Relaxed structures from a DFT study of Au-Al divacancy in AuAl (P21/m)

They can include metastable forms and reference structures, such as a clean host or a free molecule. Learned potentials proposed many of the starting structures, and made any amorphous part.

A periodic cell (47 Al and 47 Au atoms), relaxed in r2SCAN:
94
Lattice="12.6613 0 0.0009 0.4934 0 -12.6877 6.084 10.2602 6.3443" pbc="T T T"
Al 7.239 0.998 -11.636
Al 0.971 0.815 -11.547
Al 10.248 2.576 -10.669
Al 3.932 2.57 -10.645
Au 5.489 0.81 -9.541
Au 11.868 0.861 -9.548
Au 7.88 2.551 -9.48
Au 14.216 2.558 -9.509
Au 5.511 4.293 -9.528
Au 11.843 4.256 -9.545
Al 3.099 0.811 -8.419
Al 9.507 0.858 -8.391
Al 3.135 4.268 -8.408
Al 9.471 4.275 -8.37
Al 6.131 2.56 -7.492
Al 12.467 2.56 -7.473
Al 6.153 5.982 -7.468
Al 12.455 5.986 -7.5
Au 14.868 5.982 -6.48
Au 8.534 9.387 -6.513
Au 8.547 2.547 -6.45
Au 2.215 2.564 -6.439
Au 14.854 9.432 -6.423
Au 4.604 0.853 -6.271
Au 4.614 4.27 -6.252
Au 8.505 5.956 -6.327
Au 10.958 0.838 -6.216
Au 10.951 4.283 -6.222
Au 10.935 7.678 -6.233
Au 17.277 7.678 -6.215
Al 13.364 0.841 -5.202
Al 7.01 0.885 -5.177
Al 7.009 4.236 -5.154
Al 13.356 4.277 -5.201
Al 7.039 7.696 -5.164
Al 13.351 7.687 -5.219
Al 3.768 2.584 -4.29
Al 9.967 2.596 -4.283
Al 10.016 5.975 -4.259
Al 16.34 5.956 -4.31
Al 9.967 9.363 -4.326
Al 16.388 9.382 -4.293
Au 5.289 0.833 -3.186
Au 11.572 0.892 -3.187
Au 14.004 2.549 -3.151
Au 11.617 4.239 -3.179
Au 5.322 4.368 -3.16
Au 5.302 7.587 -3.174
Au 11.63 7.724 -3.204
Au 13.996 9.452 -3.204
Au 7.614 2.691 -3.101
Au 13.991 5.964 -3.147
Au 7.642 9.251 -3.124
Al 9.079 4.503 -2.093
Al 9.115 7.434 -2.095
Al 15.561 7.72 -2.061
Al 2.972 0.883 -2.035
Al 9.179 0.922 -2.028
Al 2.954 4.256 -2.035
Al 5.904 5.919 -1.159
Al 12.207 6.02 -1.17
Al 5.872 9.377 -1.166
Al 12.221 9.412 -1.153
Al 12.204 2.563 -1.125
Au 1.954 2.576 -0.119
Au 8.359 2.618 -0.141
Au 8.247 5.965 -0.098
Au 14.599 6.04 -0.147
Au 8.286 9.39 -0.137
Au 14.61 9.426 -0.115
Au 10.713 0.83 0.113
Au 4.346 4.259 0.132
Au 10.707 4.324 0.069
Au 10.673 7.705 0.07
Au 17.016 7.705 0.113
Au 4.345 0.906 0.15
Al 6.723 4.178 1.084
Al 13.113 4.309 1.123
Al 6.764 7.701 1.144
Al 13.088 7.725 1.148
Al 9.778 5.99 2.05
Al 16.09 5.99 2.009
Al 9.759 9.413 2.022
Al 16.079 9.417 2.067
Au 5.019 7.692 3.148
Au 7.398 5.967 3.188
Au 13.723 5.991 3.186
Au 11.347 7.72 3.155
Au 7.408 9.44 3.201
Au 13.725 9.433 3.226
Al 8.974 7.672 4.303
Al 15.31 7.711 4.309
Al 5.621 9.381 5.189
Al 11.93 9.488 5.24

A periodic cell (47 Al and 47 Au atoms), relaxed in r2SCAN:
94
Lattice="12.6613 0 0.0009 0.4934 0 -12.6877 6.084 10.2602 6.3443" pbc="T T T"
Al 13.61 0.815 -11.56
Al 7.214 0.966 -11.61
Al 3.93 2.565 -10.635
Al 10.287 2.565 -10.621
Au 5.516 0.839 -9.532
Au 11.862 0.853 -9.534
Au 14.22 2.565 -9.506
Au 5.516 4.291 -9.532
Au 11.862 4.277 -9.533
Au 7.892 2.565 -9.445
Al 3.14 0.852 -8.406
Al 9.483 0.862 -8.374
Al 3.14 4.278 -8.406
Al 9.482 4.268 -8.374
Al 6.145 2.565 -7.468
Al 12.467 2.565 -7.466
Al 6.14 5.983 -7.499
Al 12.461 5.999 -7.5
Au 8.543 5.985 -6.487
Au 14.868 5.983 -6.495
Au 8.527 9.36 -6.49
Au 14.85 9.466 -6.453
Au 2.219 2.565 -6.426
Au 4.616 0.861 -6.25
Au 8.512 2.565 -6.319
Au 4.616 4.269 -6.25
Au 10.952 0.832 -6.222
Au 10.952 4.298 -6.222
Au 10.944 7.671 -6.222
Au 17.261 7.684 -6.24
Al 7.028 0.835 -5.161
Al 13.359 0.845 -5.202
Al 7.028 4.295 -5.161
Al 13.358 4.285 -5.201
Al 7.03 7.657 -5.19
Al 13.367 7.707 -5.22
Al 3.762 2.565 -4.265
Al 10.042 2.565 -4.292
Al 9.961 5.945 -4.273
Al 16.302 6.001 -4.338
Al 10.012 9.395 -4.329
Al 16.362 9.415 -4.314
Au 5.244 0.771 -3.2
Au 11.607 0.842 -3.176
Au 13.985 2.565 -3.161
Au 11.607 4.288 -3.176
Au 5.244 4.359 -3.201
Au 5.279 7.657 -3.201
Au 11.587 7.673 -3.207
Au 7.646 9.377 -3.156
Au 13.98 9.421 -3.196
Au 7.643 5.834 -3.102
Au 13.991 5.978 -3.134
Al 9.098 1.126 -2.087
Al 9.098 4.004 -2.087
Al 15.582 7.716 -2.061
Al 2.935 0.884 -2.027
Al 2.936 4.247 -2.027
Al 9.202 7.633 -2.05
Al 5.883 9.391 -1.157
Al 12.223 9.407 -1.154
Al 12.22 2.565 -1.139
Al 5.84 5.902 -1.104
Al 12.196 6.018 -1.147
Au 8.291 9.407 -0.152
Au 1.946 2.565 -0.105
Au 8.273 5.924 -0.109
Au 14.611 6.031 -0.145
Au 14.627 9.405 -0.143
Au 8.354 2.565 -0.047
Au 10.713 0.832 0.074
Au 4.334 0.91 0.141
Au 4.334 4.221 0.141
Au 10.712 4.298 0.073
Au 10.684 7.706 0.104
Au 17.028 7.719 0.122
Al 6.72 4.164 1.077
Al 13.116 4.315 1.128
Al 6.789 7.684 1.124
Al 13.114 7.733 1.154
Al 9.785 5.975 2.029
Al 16.096 5.996 2.015
Al 9.725 9.389 2.006
Al 16.046 9.445 2.071
Au 7.403 5.969 3.147
Au 5.01 7.717 3.137
Au 11.363 7.733 3.143
Au 13.729 6.014 3.188
Au 7.414 9.412 3.209
Au 13.727 9.557 3.242
Al 9.005 7.674 4.282
Al 15.286 7.758 4.294
Al 5.619 9.373 5.196
Al 11.924 9.488 5.24

A periodic cell (47 Al and 47 Au atoms), relaxed in r2SCAN:
94
Lattice="12.6613 0 0.0009 0.4934 0 -12.6877 6.084 10.2602 6.3443" pbc="T T T"
Al 7.202 0.972 -11.673
Al 0.971 0.826 -11.559
Al 3.92 2.554 -10.652
Al 10.256 2.567 -10.653
Au 5.511 0.836 -9.564
Au 11.848 0.865 -9.539
Au 7.879 2.557 -9.509
Au 14.217 2.558 -9.496
Au 5.512 4.295 -9.547
Au 11.852 4.266 -9.538
Al 3.135 0.849 -8.384
Al 9.479 0.856 -8.405
Al 3.128 4.267 -8.406
Al 9.471 4.261 -8.393
Al 6.143 2.553 -7.508
Al 12.487 2.569 -7.461
Al 6.131 5.96 -7.496
Al 12.458 6.008 -7.518
Au 8.517 5.939 -6.454
Au 14.872 5.966 -6.474
Au 8.514 9.331 -6.471
Au 14.837 9.438 -6.451
Au 8.548 2.528 -6.449
Au 2.233 2.563 -6.38
Au 4.61 4.248 -6.258
Au 10.97 0.829 -6.237
Au 4.639 0.86 -6.222
Au 10.958 4.295 -6.231
Au 10.923 7.63 -6.198
Au 17.258 7.675 -6.238
Al 13.351 0.857 -5.187
Al 7 4.208 -5.191
Al 13.358 4.279 -5.191
Al 7.009 7.65 -5.193
Al 13.352 7.683 -5.226
Al 6.946 0.88 -5.1
Al 10.019 2.565 -4.317
Al 16.341 5.931 -4.311
Al 9.973 5.977 -4.268
Al 10.002 9.389 -4.329
Al 16.361 9.389 -4.305
Al 3.884 2.356 -4.211
Au 11.581 0.862 -3.182
Au 7.616 2.544 -3.161
Au 13.957 2.573 -3.15
Au 5.287 4.236 -3.185
Au 11.569 4.281 -3.177
Au 5.256 7.644 -3.188
Au 11.606 7.69 -3.2
Au 13.977 9.426 -3.223
Au 13.997 5.938 -3.131
Au 7.634 5.979 -3.117
Au 7.638 9.391 -3.149
Al 15.546 7.724 -2.058
Al 2.969 0.884 -2.036
Al 9.204 0.889 -2.027
Al 2.973 4.21 -2.048
Al 9.194 4.255 -2.003
Al 9.235 7.703 -2.009
Al 5.915 9.396 -1.152
Al 12.238 9.42 -1.165
Al 12.213 2.564 -1.121
Al 5.851 5.9 -1.107
Al 12.191 6.036 -1.139
Au 14.615 6.032 -0.153
Au 1.96 2.567 -0.124
Au 8.361 2.565 -0.121
Au 8.292 5.977 -0.068
Au 8.317 9.417 -0.057
Au 14.617 9.47 -0.116
Au 10.727 0.818 0.122
Au 4.338 0.88 0.095
Au 4.35 4.221 0.137
Au 10.727 4.308 0.13
Au 10.704 7.747 0.15
Au 17.03 7.727 0.104
Al 6.745 4.177 1.065
Al 13.138 4.304 1.132
Al 6.781 7.703 1.142
Al 13.127 7.76 1.154
Al 16.078 5.989 1.999
Al 9.817 6.031 2.069
Al 16.067 9.415 2.063
Al 9.872 9.67 2.126
Au 5.009 7.681 3.138
Au 11.349 7.853 3.136
Au 7.42 5.99 3.16
Au 13.708 6.013 3.179
Au 7.397 9.424 3.208
Au 13.678 9.497 3.213
Al 9.014 7.709 4.288
Al 15.285 7.723 4.302
Al 5.623 9.373 5.19
Al 11.881 9.471 5.188

A periodic cell (47 Al and 47 Au atoms), relaxed in r2SCAN:
94
Lattice="12.6613 0 0.0009 0.4934 0 -12.6877 6.084 10.2602 6.3443" pbc="T T T"
Al 7.266 0.84 -11.558
Al 13.597 0.847 -11.549
Al 10.276 2.562 -10.651
Al 3.941 2.58 -10.639
Au 5.511 0.849 -9.518
Au 11.862 0.847 -9.539
Au 7.889 2.561 -9.503
Au 5.517 4.302 -9.525
Au 11.855 4.265 -9.493
Au 14.248 2.586 -9.43
Al 9.489 0.874 -8.383
Al 9.482 4.265 -8.387
Al 3.166 0.92 -8.336
Al 3.161 4.24 -8.308
Al 6.081 2.584 -7.491
Al 6.092 5.957 -7.464
Al 12.611 2.45 -7.372
Al 12.484 5.968 -7.45
Au 8.502 2.603 -6.471
Au 8.529 5.978 -6.455
Au 8.547 9.427 -6.475
Au 14.858 9.376 -6.467
Au 14.893 5.903 -6.417
Au 10.868 0.886 -6.226
Au 4.571 4.204 -6.156
Au 10.976 4.218 -6.247
Au 10.952 7.705 -6.234
Au 17.282 7.72 -6.23
Au 4.496 1.061 -6.11
Al 1.981 1.727 -5.539
Al 6.988 0.897 -5.206
Al 13.41 4.169 -5.214
Al 6.997 4.269 -5.175
Al 7.024 7.727 -5.202
Al 13.373 7.672 -5.19
Al 10.021 2.546 -4.308
Al 16.399 5.917 -4.272
Al 10.033 5.997 -4.322
Al 9.995 9.414 -4.284
Al 16.326 9.417 -4.298
Au 11.59 0.826 -3.221
Au 5.287 0.955 -3.185
Au 13.913 2.525 -3.191
Au 5.274 4.174 -3.186
Au 11.592 4.276 -3.212
Au 7.66 6.04 -3.162
Au 5.268 7.734 -3.169
Au 11.61 7.709 -3.191
Au 7.672 2.562 -3.143
Au 13.994 5.944 -3.147
Au 7.659 9.433 -3.116
Au 13.969 9.426 -3.129
Al 9.218 0.823 -2.053
Al 2.931 0.947 -2.131
Al 2.935 4.147 -2.131
Al 9.231 4.302 -2.067
Al 15.549 7.689 -2.062
Al 9.245 7.731 -2.006
Al 12.201 2.55 -1.162
Al 5.872 5.982 -1.184
Al 12.205 5.98 -1.158
Al 5.869 2.566 -1.122
Al 12.125 9.47 -1.102
Al 5.923 9.534 -1.037
Au 14.626 5.967 -0.154
Au 1.955 2.56 -0.102
Au 8.284 2.577 -0.111
Au 8.285 5.979 -0.121
Au 14.562 9.397 -0.121
Au 8.298 9.504 -0.041
Au 4.358 0.831 0.115
Au 10.685 0.833 0.088
Au 4.352 4.3 0.11
Au 10.691 4.281 0.105
Au 10.682 7.697 0.147
Au 17.042 7.716 0.083
Al 6.764 4.288 1.142
Al 13.097 4.274 1.137
Al 6.799 7.736 1.13
Al 13.107 7.654 1.136
Al 16.083 5.988 2.032
Al 16.114 9.402 2.001
Al 9.758 5.955 2.051
Al 9.839 9.467 2.078
Au 5.036 7.699 3.139
Au 7.404 5.989 3.206
Au 13.743 5.951 3.202
Au 11.364 7.662 3.154
Au 7.432 9.426 3.156
Au 13.748 9.366 3.165
Al 8.986 7.718 4.29
Al 15.328 7.665 4.3
Al 5.666 9.428 5.161
Al 11.961 9.416 5.153

A periodic cell (47 Al and 47 Au atoms), relaxed in r2SCAN:
94
Lattice="12.6613 0 0.0009 0.4934 0 -12.6877 6.084 10.2602 6.3443" pbc="T T T"
Al 13.627 0.848 -11.539
Al 7.276 0.842 -11.334
Al 3.924 2.561 -10.643
Al 10.239 2.578 -10.643
Au 11.834 0.857 -9.543
Au 14.206 2.582 -9.505
Au 5.517 4.299 -9.541
Au 11.847 4.286 -9.54
Au 5.481 0.849 -9.428
Au 7.881 2.608 -9.428
Al 3.079 0.847 -8.397
Al 9.456 0.853 -8.387
Al 3.14 4.295 -8.408
Al 9.496 4.303 -8.384
Al 6.136 2.612 -7.453
Al 12.455 2.572 -7.488
Al 6.118 5.996 -7.51
Al 12.429 6.1 -7.482
Au 2.21 2.58 -6.471
Au 8.513 5.963 -6.492
Au 14.849 6.024 -6.483
Au 8.558 9.417 -6.487
Au 14.885 9.482 -6.467
Au 8.521 2.587 -6.358
Au 4.616 0.846 -6.298
Au 4.597 4.293 -6.251
Au 17.27 7.715 -6.265
Au 10.947 0.844 -6.248
Au 10.955 4.298 -6.243
Au 10.91 7.712 -6.164
Al 7.073 0.804 -5.27
Al 13.32 7.791 -5.277
Al 13.377 0.852 -5.232
Al 7.015 4.271 -5.156
Al 13.363 4.291 -5.217
Al 7.044 7.68 -5.218
Al 3.69 2.613 -4.316
Al 10.056 2.567 -4.316
Al 9.966 5.927 -4.306
Al 16.323 5.997 -4.343
Al 9.999 9.39 -4.284
Al 16.346 9.396 -4.311
Au 5.27 0.882 -3.415
Au 11.658 0.817 -3.225
Au 5.245 4.318 -3.204
Au 11.639 4.291 -3.199
Au 14.001 5.992 -3.159
Au 11.573 7.637 -3.188
Au 5.294 7.653 -3.215
Au 7.622 9.366 -3.158
Au 14.012 2.529 -3.144
Au 7.646 5.808 -3.118
Au 13.974 9.325 -3.126
Al 9.261 1.081 -2.113
Al 9.114 3.983 -2.118
Al 9.175 7.614 -2.064
Al 15.63 7.648 -2.051
Al 3.076 0.868 -2.017
Al 2.932 4.26 -2.019
Al 6.47 0.941 -1.245
Al 12.234 2.55 -1.159
Al 5.874 9.382 -1.153
Al 5.848 5.876 -1.126
Al 12.192 5.96 -1.146
Al 12.212 9.342 -1.142
Au 14.647 9.347 -0.163
Au 8.273 2.491 -0.143
Au 1.97 2.555 -0.134
Au 8.263 5.908 -0.116
Au 14.58 6.029 -0.114
Au 8.287 9.385 -0.139
Au 10.734 0.865 0.116
Au 10.671 4.239 0.063
Au 10.667 7.661 0.077
Au 17.044 7.681 0.131
Au 4.385 0.837 0.248
Au 4.319 4.252 0.165
Al 6.728 4.159 1.076
Al 13.099 4.277 1.125
Al 6.792 7.673 1.136
Al 13.093 7.752 1.182
Al 9.775 5.982 2.017
Al 16.09 6.008 2.042
Al 9.77 9.353 1.995
Al 16.043 9.445 2.04
Au 5 7.745 3.149
Au 11.374 7.695 3.141
Au 7.415 6.019 3.174
Au 13.725 6.013 3.197
Au 7.459 9.424 3.209
Au 13.713 9.606 3.24
Al 9.063 7.714 4.317
Al 15.245 7.793 4.284
Al 5.648 9.423 5.201

A periodic cell (47 Al and 47 Au atoms), relaxed in r2SCAN:
94
Lattice="12.6613 0 0.0009 0.4934 0 -12.6877 6.084 10.2602 6.3443" pbc="T T T"
Al 13.6 0.856 -11.561
Al 7.265 0.831 -11.547
Al 3.926 2.578 -10.657
Al 10.303 2.577 -10.628
Au 11.845 0.828 -9.524
Au 5.506 0.85 -9.537
Au 7.913 2.585 -9.544
Au 14.215 2.563 -9.503
Au 5.509 4.264 -9.473
Au 11.845 4.324 -9.523
Al 3.202 0.888 -8.372
Al 9.491 0.876 -8.379
Al 3.139 4.25 -8.344
Al 9.487 4.285 -8.344
Al 6.235 2.438 -7.473
Al 12.471 2.588 -7.479
Al 6.106 5.955 -7.448
Al 12.505 5.993 -7.441
Au 2.258 2.478 -6.456
Au 8.605 2.539 -6.485
Au 8.528 9.398 -6.484
Au 8.536 5.988 -6.436
Au 14.91 5.984 -6.407
Au 14.868 9.386 -6.441
Au 10.979 0.874 -6.208
Au 4.644 4.115 -6.194
Au 11.002 4.308 -6.181
Au 10.956 7.712 -6.232
Au 17.279 7.684 -6.191
Al 4.507 1.414 -5.656
Al 7.063 4.173 -5.204
Al 13.441 4.207 -5.171
Al 7.025 7.71 -5.176
Al 13.35 7.71 -5.154
Al 13.365 0.903 -5.134
Al 9.964 2.53 -4.291
Al 16.403 5.9 -4.269
Al 10.015 6.041 -4.282
Al 9.996 9.405 -4.314
Al 16.3 9.405 -4.27
Au 11.545 0.812 -3.164
Au 5.236 0.949 -3.234
Au 7.63 2.557 -3.172
Au 5.274 4.157 -3.216
Au 11.545 4.278 -3.199
Au 5.258 7.726 -3.17
Au 13.876 2.569 -3.103
Au 7.649 6.03 -3.147
Au 13.979 5.964 -3.131
Au 11.595 7.725 -3.138
Au 13.947 9.416 -3.092
Au 7.653 9.452 -3.128
Al 2.905 0.954 -2.104
Al 2.942 4.18 -2.139
Al 9.193 4.271 -2.053
Al 9.149 0.832 -2.041
Al 15.543 7.696 -2.002
Al 9.226 7.755 -2.01
Al 5.87 5.96 -1.194
Al 5.894 2.553 -1.145
Al 12.17 2.568 -1.122
Al 12.197 6.032 -1.123
Al 5.922 9.422 -1.086
Al 12.181 9.78 -0.938
Au 1.943 2.597 -0.118
Au 8.284 2.582 -0.075
Au 8.298 5.98 -0.134
Au 14.619 5.978 -0.121
Au 14.63 9.496 -0.136
Au 8.394 9.558 -0.081
Au 4.349 0.844 0.087
Au 10.675 0.845 0.115
Au 4.353 4.285 0.105
Au 10.684 4.304 0.107
Au 17.065 7.675 0.129
Au 10.735 7.852 0.089
Al 6.741 4.299 1.143
Al 13.092 4.296 1.145
Al 6.85 7.743 1.133
Al 13.141 7.791 1.104
Al 9.743 6.002 2.017
Al 16.027 9.409 2.018
Al 16.097 5.966 2.052
Al 9.8 9.403 2.114
Au 5.014 7.716 3.123
Au 7.385 5.979 3.203
Au 13.752 5.983 3.208
Au 11.36 7.653 3.152
Au 13.707 9.338 3.193
Au 7.408 9.416 3.225
Al 8.987 7.673 4.301
Al 15.341 7.689 4.319
Al 5.62 9.387 5.218
Al 11.97 9.42 5.162

A periodic cell (47 Al and 47 Au atoms), relaxed in r2SCAN:
94
Lattice="12.6613 0 0.0009 0.4934 0 -12.6877 6.084 10.2602 6.3443" pbc="T T T"
Al 13.618 0.854 -11.596
Al 7.287 0.854 -11.537
Al 3.956 2.583 -10.651
Al 10.274 2.579 -10.661
Au 11.859 0.854 -9.567
Au 5.517 0.854 -9.535
Au 7.904 2.584 -9.508
Au 14.22 2.586 -9.545
Au 5.528 4.298 -9.525
Au 11.845 4.303 -9.547
Al 3.099 0.854 -8.443
Al 9.48 0.854 -8.434
Al 9.497 4.288 -8.397
Al 3.171 4.199 -8.327
Al 6.171 2.622 -7.496
Al 12.485 2.579 -7.508
Al 6.115 5.95 -7.481
Al 12.459 5.98 -7.505
Au 8.552 2.536 -6.466
Au 8.54 5.977 -6.497
Au 14.882 5.965 -6.453
Au 14.866 9.4 -6.465
Au 4.703 0.855 -6.397
Au 2.243 2.51 -6.376
Au 8.532 9.315 -6.423
Au 10.928 0.854 -6.27
Au 4.629 4.23 -6.179
Au 10.959 4.265 -6.218
Au 10.941 7.652 -6.22
Au 17.26 7.669 -6.239
Al 13.228 0.854 -5.237
Al 7.037 4.239 -5.168
Al 13.382 4.26 -5.209
Al 6.99 7.615 -5.214
Al 13.356 7.679 -5.211
Al 6.907 0.854 -5.127
Al 3.231 0.856 -4.394
Al 9.978 2.562 -4.297
Al 16.372 5.887 -4.289
Al 9.988 5.989 -4.302
Al 10.041 9.386 -4.306
Al 16.358 9.388 -4.316
Au 11.545 0.854 -3.168
Au 7.571 2.499 -3.158
Au 13.941 2.532 -3.182
Au 5.279 4.178 -3.188
Au 11.578 4.28 -3.204
Au 13.992 5.952 -3.152
Au 5.268 7.665 -3.203
Au 11.612 7.67 -3.181
Au 7.643 9.382 -3.201
Au 13.987 9.385 -3.164
Au 7.672 6.042 -3.129
Al 2.952 4.181 -2.127
Al 15.581 7.681 -2.053
Al 9.184 0.854 -2.035
Al 9.195 4.268 -2.049
Al 9.256 7.769 -1.982
Al 2.776 0.852 -1.843
Al 5.858 2.582 -1.171
Al 5.881 5.989 -1.161
Al 12.255 9.346 -1.152
Al 5.908 9.389 -1.165
Al 12.215 2.592 -1.145
Al 12.199 6.018 -1.137
Au 14.624 5.991 -0.153
Au 8.289 2.568 -0.121
Au 1.955 2.652 -0.081
Au 8.305 6.003 -0.109
Au 14.636 9.432 -0.121
Au 8.328 9.46 -0.03
Au 4.415 0.854 0.06
Au 10.71 0.854 0.094
Au 4.363 4.316 0.123
Au 10.683 4.299 0.104
Au 17.043 7.704 0.126
Au 10.713 7.738 0.166
Al 6.778 4.289 1.133
Al 13.075 4.353 1.13
Al 6.805 7.708 1.134
Al 13.121 7.73 1.176
Al 16.072 5.978 2.042
Al 16.061 9.407 2.047
Al 9.795 6.081 2.054
Au 5 7.688 3.139
Au 13.756 5.926 3.214
Au 7.415 6.016 3.191
Au 11.363 7.791 3.156
Au 7.362 9.435 3.161
Au 13.655 9.47 3.187
Al 9.036 7.787 4.218
Al 15.278 7.701 4.295
Al 5.638 9.376 5.199
Al 11.942 9.386 5.173

A periodic cell (47 Al and 47 Au atoms), relaxed in r2SCAN:
94
Lattice="12.6613 0 0.0009 0.4934 0 -12.6877 6.084 10.2602 6.3443" pbc="T T T"
Al 7.291 0.848 -11.562
Al 13.578 0.839 -11.547
Al 10.272 2.508 -10.661
Al 3.929 2.544 -10.64
Au 5.525 0.824 -9.543
Au 11.86 0.833 -9.491
Au 7.899 2.551 -9.495
Au 14.23 2.553 -9.494
Au 11.846 4.235 -9.536
Au 5.518 4.26 -9.536
Al 3.156 0.831 -8.39
Al 9.467 0.844 -8.365
Al 9.49 4.231 -8.361
Al 3.16 4.267 -8.387
Al 6.166 2.544 -7.473
Al 12.477 2.565 -7.456
Al 6.135 5.986 -7.487
Al 12.465 5.97 -7.481
Au 2.235 2.558 -6.464
Au 8.563 6 -6.48
Au 14.884 5.986 -6.467
Au 8.534 9.413 -6.483
Au 14.873 9.423 -6.485
Au 8.541 2.552 -6.319
Au 17.276 7.714 -6.254
Au 4.644 0.834 -6.237
Au 10.968 0.821 -6.242
Au 4.641 4.261 -6.229
Au 10.955 4.263 -6.2
Au 10.961 7.7 -6.231
Al 0.732 0.834 -5.214
Al 7.065 0.812 -5.172
Al 7.064 4.298 -5.178
Al 13.375 4.267 -5.199
Al 7.037 7.688 -5.221
Al 13.371 7.702 -5.22
Al 3.72 2.552 -4.311
Al 9.995 5.941 -4.284
Al 16.375 5.983 -4.322
Al 10.01 9.397 -4.319
Al 16.357 9.434 -4.332
Al 9.98 2.466 -4.209
Au 11.678 0.847 -3.219
Au 5.332 0.892 -3.205
Au 14.018 2.568 -3.159
Au 5.315 4.221 -3.199
Au 11.62 4.246 -3.196
Au 14.006 6.008 -3.152
Au 5.298 7.694 -3.211
Au 11.595 7.676 -3.2
Au 7.658 9.371 -3.151
Au 13.994 9.373 -3.177
Au 7.656 5.868 -3.121
Al 2.933 0.844 -2.061
Al 9.09 4.013 -2.088
Al 2.928 4.278 -2.056
Al 9.233 7.643 -2.052
Al 15.624 7.69 -2.043
Al 6.02 2.527 -1.27
Al 12.205 2.508 -1.168
Al 12.208 5.955 -1.154
Al 5.869 5.962 -1.14
Al 5.906 9.355 -1.123
Al 12.248 9.38 -1.142
Au 1.949 2.544 -0.13
Au 8.291 2.531 -0.137
Au 14.637 5.949 -0.132
Au 8.298 5.962 -0.127
Au 8.322 9.371 -0.117
Au 14.658 9.351 -0.126
Au 10.676 0.849 0.057
Au 4.382 0.889 0.103
Au 4.396 4.199 0.097
Au 10.685 4.225 0.055
Au 10.719 7.674 0.113
Au 17.04 7.691 0.168
Al 6.79 4.245 1.131
Al 13.097 4.256 1.125
Al 6.801 7.666 1.153
Al 13.141 7.67 1.164
Al 9.756 5.916 2.019
Al 16.092 5.965 2.045
Al 9.81 9.383 2.04
Al 16.044 9.509 2.138
Au 11.349 7.627 3.142
Au 5.006 7.705 3.145
Au 7.399 5.954 3.198
Au 13.732 5.975 3.2
Au 7.436 9.366 3.193
Au 13.719 9.492 3.194
Al 9.011 7.662 4.289
Al 15.277 7.771 4.281
Al 11.985 9.442 5.178
Al 18.275 9.436 5.175

A periodic cell (47 Al and 47 Au atoms), relaxed in r2SCAN:
94
Lattice="12.6613 0 0.0009 0.4934 0 -12.6877 6.084 10.2602 6.3443" pbc="T T T"
Al 7.229 0.949 -11.632
Al 13.587 0.828 -11.541
Al 10.257 2.513 -10.643
Al 3.932 2.55 -10.632
Au 5.516 0.818 -9.529
Au 11.854 0.834 -9.495
Au 7.881 2.557 -9.476
Au 14.22 2.562 -9.502
Au 5.502 4.299 -9.528
Au 11.846 4.253 -9.534
Al 3.146 0.834 -8.396
Al 9.486 4.246 -8.358
Al 3.137 4.284 -8.396
Al 9.471 0.857 -8.348
Al 6.138 2.564 -7.478
Al 12.457 2.565 -7.467
Al 12.451 5.947 -7.465
Al 6.126 6 -7.492
Au 2.227 2.552 -6.48
Au 8.537 5.979 -6.46
Au 8.489 9.372 -6.486
Au 14.835 9.446 -6.452
Au 14.865 5.988 -6.432
Au 8.523 2.584 -6.35
Au 17.249 7.711 -6.253
Au 4.638 0.838 -6.237
Au 10.941 0.859 -6.198
Au 10.934 4.242 -6.176
Au 4.614 4.277 -6.246
Au 10.94 7.678 -6.227
Al 7.053 0.81 -5.218
Al 13.382 0.865 -5.187
Al 13.363 4.247 -5.203
Al 7.013 4.298 -5.178
Al 7.002 7.674 -5.202
Al 13.361 7.703 -5.204
Al 3.693 2.592 -4.316
Al 10.006 5.944 -4.277
Al 16.414 5.921 -4.285
Al 9.992 9.388 -4.327
Al 16.347 9.432 -4.325
Al 9.812 2.411 -4.112
Au 5.274 0.916 -3.192
Au 11.678 0.9 -3.205
Au 11.582 4.188 -3.221
Au 5.275 7.692 -3.183
Au 11.601 7.684 -3.2
Au 13.983 9.415 -3.191
Au 14.026 2.607 -3.13
Au 5.391 4.129 -3.142
Au 7.655 5.921 -3.107
Au 14.008 5.934 -3.145
Au 7.644 9.368 -3.137
Al 7.362 2.297 -2.533
Al 15.576 7.695 -2.072
Al 2.941 0.876 -2.034
Al 9.245 4.184 -2.026
Al 3.009 4.255 -2.017
Al 9.235 7.665 -2.025
Al 12.183 5.956 -1.174
Al 12.189 2.534 -1.142
Al 5.841 5.896 -1.13
Al 5.888 9.403 -1.103
Al 12.24 9.371 -1.141
Au 8.332 2.538 -0.15
Au 14.602 6.015 -0.15
Au 1.946 2.548 -0.11
Au 8.275 5.946 -0.094
Au 8.306 9.396 -0.096
Au 14.641 9.356 -0.11
Au 10.686 0.839 0.078
Au 10.701 4.259 0.145
Au 10.705 7.679 0.132
Au 17.028 7.704 0.13
Au 4.319 0.868 0.158
Au 4.342 4.246 0.176
Al 6.748 4.17 1.085
Al 13.125 4.292 1.13
Al 6.776 7.678 1.143
Al 13.122 7.697 1.194
Al 16.062 6.009 2.034
Al 9.76 5.958 2.051
Al 9.8 9.398 2.059
Al 16.051 9.539 2.148
Au 4.992 7.72 3.138
Au 7.39 5.959 3.175
Au 13.72 6 3.216
Au 11.366 7.676 3.178
Au 7.435 9.396 3.203
Au 13.754 9.657 3.285
Al 8.99 7.663 4.299
Al 15.242 7.809 4.29
Al 18.24 9.436 5.153
Al 11.92 9.494 5.213
